Computed properties of PbAl2HfO6 (Amm2)

This crystal was built from PbTi2SnO6 (Amm2; itself a constructed crystal) by replacing Ti by Al, then replacing Sn by Hf.

Method
The geometry is from HSE06 (VASP, 520 eV cutoff) under symmetry constraints. Values from r2SCAN (VASP) follow a separate relaxation.

Computing times, on virtual CPUs of a shared Intel Xeon server
Method | k-points | One run
HSE06 (VASP) | 4×2×2 | 8.6 min on 2 CPUs
r2SCAN (VASP) | 7×4×4 | 2.2 min on 1 CPU
r2SCAN+rVV10 (VASP) | 7×4×4 | 3.5 min on 1 CPU
TASK (VASP) | 7×4×4 | 1.7 min on 1 CPU
CAM-B3LYP (VASP) | 4×2×2 | 5.5 min on 2 CPUs
HSE06+BSE (VASP) | 9×5×5 | 15 min on 16 CPUs
One run is the wall time to compute the 10-atom cell from scratch, at fixed geometry with those k-points, plus any analysis of its bands, orbitals and charges, which differs between methods. Semilocal runs correct the energies, forces and stresses of HSE06 (VASP) for a coarse k-mesh, and a single run's time leaves them out. The time of a method with +BSE in its name includes its semilocal bands and screening, but not the run whose gap it borrows.

Spin-orbit coupling is left out of the properties listed below, though the crystal holds Pb. Optical values are for the mean permittivity over polarisations, from direct transitions, broadened by 0.1 eV or more, and lack excitons, local fields and phonons. They have a k-mesh of their own (16×10×10), which can leave them a few per cent off. For HSE06 they come from its own bands, often on a coarser mesh. The onset of absorption is not the band gap. In tests on known crystals, it was typically 23% too low in PBEsol and 8% too low in r2SCAN, but 9% too high with the hybrid HSE06. The HSE06 k-mesh is coarse, which can put its gap about 0.1 eV off.

Structure
The crystal is orthorhombic (Amm2). Its primitive cell in JSON:
{"lattice_angstrom": [[3.3711, 0.0, 0.0], [0.0, 4.4644, -3.6986], [0.0, 4.4644, 3.6986]], "species": ["O", "O", "O", "O", "O", "O", "Al", "Al", "Hf", "Pb"], "fractional": [[0.5, 0.6847, 0.6847], [0.5, 0.1506, 0.1506], [0.0, 0.4176, 0.8966], [0.0, 0.8966, 0.4176], [0.5, 0.5966, 0.2459], [0.5, 0.2459, 0.5966], [0.5, 0.4573, 0.995], [0.5, 0.995, 0.4573], [0.0, 0.5296, 0.5296], [0.0, 0.9796, 0.9796]]}

Properties
Band gap (eV): HSE06 gives 4.79, r2SCAN gives 3.97
Formation energy (eV/atom): HSE06 gives −2.795, r2SCAN gives −2.977
Volume per atom (Å³): HSE06 gives 11.13, r2SCAN gives 11.16
Onset of strong absorption (10 per μm), in eV: HSE06 gives 5.70, r2SCAN gives 4.87

In HSE06 the gap is direct; the valence edge is mainly O p and Pb s; the conduction edge is mainly Hf d and Pb p. CAM-B3LYP typically makes a semiconductor's gap 2.5 eV too wide. The hybrid CAM-B3LYP in the program VASP disagrees on the band gap, giving 7.84 eV. Excitons were added by the Bethe-Salpeter equation (HSE06+BSE, in VASP), on r2SCAN bands moved rigidly to the gap of HSE06. In tests, such excitons' binding energies lay 10 to 90% above those of published calculations. The ions are held still. In a polar crystal their screening weakens the real binding, at times severalfold if it is well under 1 eV. The equation's k-mesh and limited bands can put its refractive index 5% off, or 10% near the absorption edge. HSE06's gap is often 1 to 3 eV too narrow in a wide-gap crystal, and about 1 eV in a thin film, which puts the excitons too low by as much, and an index up to 15% too high. In HSE06+BSE, the lowest direct exciton's binding energy is 0.60 eV, the lowest bright exciton's energy is 4.20 eV, the onset of strong absorption is 4.10 eV and the mean refractive index at 589 nm is 2.20. The binding energy counts from the smallest direct gap, and that exciton is bright.

Stability
At 0 K, PBEsol in the program VASP finds no imaginary vibration at the zone centre, though the machine-learned potential SevenNet-l3i5 finds a vibration that is very soft or unstable.